Relaxed surfaces of CuGaCdS3 (C2221)

Miller indices refer to the conventional cell with roughly a = 16.5 Å, b = 5.5 Å, c = 5.5 Å. A slab's termination, or an adsorbate's site, needn't be the most stable one. Unless it was free, the lattice is the bulk crystal's, which may come from another functional.

A (011) slab (12 Cd, 12 Cu, 12 Ga and 36 S atoms), relaxed in r2SCAN:
72
Lattice="7.7314 0 0 0 16.6 0 0 0 24.1073" pbc="T T F"
S 3.806 2.435 6.868
S 7.662 14.139 6.947
S 7.67 8.339 7.009
S 3.86 14.163 6.988
S 0.001 2.512 7.231
S 3.812 8.306 7.313
Cd 5.636 3.788 7.63
Cd 2.047 3.872 7.664
Cu 1.878 15.004 7.665
Ga 5.777 15.079 7.653
Ga 1.778 9.187 7.817
Cu 5.829 9.261 7.822
Cd 3.798 12.542 8.908
Cd 7.715 12.596 8.938
Cu 3.8 1.502 8.95
Cu 0.009 7.253 9.015
Ga 7.718 1.316 9.141
S 5.834 5.796 9.095
S 1.926 0.079 9.195
S 5.725 0.12 9.191
S 1.913 5.822 9.195
Ga 3.896 7.016 9.191
S 1.869 10.937 9.222
S 5.77 10.976 9.276
S 3.847 2.609 11.024
S 3.786 14.094 10.984
S 7.7 14.124 11.026
S 7.662 2.574 11.076
Cd 5.774 4.259 11.149
S 3.837 8.318 11.117
S 7.659 8.349 11.081
Cu 1.897 9.581 11.116
Ga 1.89 15.384 11.094
Cu 5.729 15.36 11.057
Cd 1.872 4.188 11.185
Ga 5.736 9.658 11.16
Ga 3.822 1.357 12.948
Cd 7.686 12.488 12.923
S 1.899 0.049 13.026
S 5.721 0.018 12.99
Cu 7.66 1.281 12.991
Ga 7.668 7.084 13.014
S 1.896 10.874 13.032
Cd 3.784 12.559 12.958
S 1.857 5.824 13.082
S 5.772 5.794 13.124
Cu 3.829 7.06 13.05
S 5.711 10.909 13.084
S 3.788 2.676 14.831
S 7.689 2.637 14.885
S 3.833 8.42 14.916
S 7.631 8.379 14.913
S 7.645 14.122 14.913
Ga 5.662 15.316 14.917
Ga 1.84 9.616 14.966
S 3.724 14.096 15.012
Cu 1.817 15.554 15.093
Cd 5.76 4.242 15.199
Cd 1.843 4.296 15.169
Cu 5.758 9.802 15.157
Ga 0.048 0.887 16.291
Cu 3.729 0.961 16.285
Cu 7.68 6.704 16.442
Cd 7.511 12.172 16.444
Ga 3.781 6.779 16.454
Cd 3.922 12.088 16.478
S 5.746 0.006 16.794
S 1.826 10.812 16.876
S 1.888 0.039 17.098
S 5.698 5.863 17.119
S 1.896 5.839 17.16
S 5.752 10.735 17.239

A (110) slab (4 Cd, 4 Cu, 4 Ga and 12 S atoms), relaxed in r2SCAN:
24
Lattice="5.4454 0 0 0 8.7419 0 0 0 24.0104" pbc="T T F"
S 0.889 5.81 7.036
S 3.986 8.264 8.084
Cu 0.088 0.982 8.223
Cd 2.55 4.607 8.227
S 1.73 2.16 8.87
Ga 0.029 6.673 8.882
Ga 2.797 0.334 9.855
S 4.178 5.073 9.987
Cd 0.045 2.996 10.61
S 1.366 7.456 10.657
S 4.104 1.115 11.563
Cu 2.744 5.856 11.618
S 1.381 4.181 12.448
Cu 0.021 8.183 12.392
Cd 2.768 2.3 13.4
S 4.088 6.582 13.353
S 1.455 0.223 14.023
Ga 0.074 4.962 14.156
S 4.453 3.136 15.141
Ga 2.752 7.365 15.128
Cd 5.273 0.689 15.783
Cu 2.81 4.314 15.788
S 1.264 5.774 15.926
S 3.612 8.229 16.974

A (110) slab (8 Cd, 8 Cu, 8 Ga and 24 S atoms), relaxed in r2SCAN:
48
Lattice="5.4454 0 0 0 17.4838 0 0 0 25.5935" pbc="T T F"
S 1.043 4.114 7.867
S 0.959 12.893 7.862
Cu 2.597 14.211 8.182
S 3.983 6.503 8.871
S 4.159 15.46 8.936
Cu 0.064 7.973 9.016
Cd 2.468 2.621 9.098
Cd 2.495 11.464 9.141
S 1.555 0.303 9.567
Ga 0.043 4.894 9.654
S 1.708 9.127 9.682
Ga 0.019 13.791 9.778
Ga 2.775 16.217 10.628
Ga 2.826 7.279 10.668
S 4.171 3.332 10.76
S 4.239 12.078 10.755
Cd 0.06 1.267 11.324
S 1.344 5.727 11.461
Cd 0.062 9.962 11.482
S 1.423 14.504 11.479
Cu 2.745 4.133 12.382
S 4.084 8.123 12.376
Cu 2.778 12.855 12.388
S 4.131 16.886 12.351
S 1.361 2.469 13.217
Cu 0.022 6.459 13.212
S 1.408 11.191 13.243
Cu 0.055 15.221 13.206
Cd 2.785 0.63 14.112
S 4.067 4.865 14.132
S 4.145 13.573 14.115
Cd 2.782 9.325 14.269
S 1.449 7.261 14.834
S 1.516 15.999 14.838
Ga 0.103 3.314 14.925
Ga 0.053 11.859 14.966
Ga 2.742 14.285 15.816
S 4.431 1.465 15.911
Ga 2.766 5.698 15.939
S 4.278 10.289 16.027
Cd 5.19 7.972 16.496
Cd 5.218 16.612 16.452
Cu 2.787 2.62 16.577
S 1.26 4.089 16.722
S 1.436 12.616 16.657
Cu 5.32 13.865 17.411
S 3.765 6.478 17.727
S 3.682 15.183 17.731
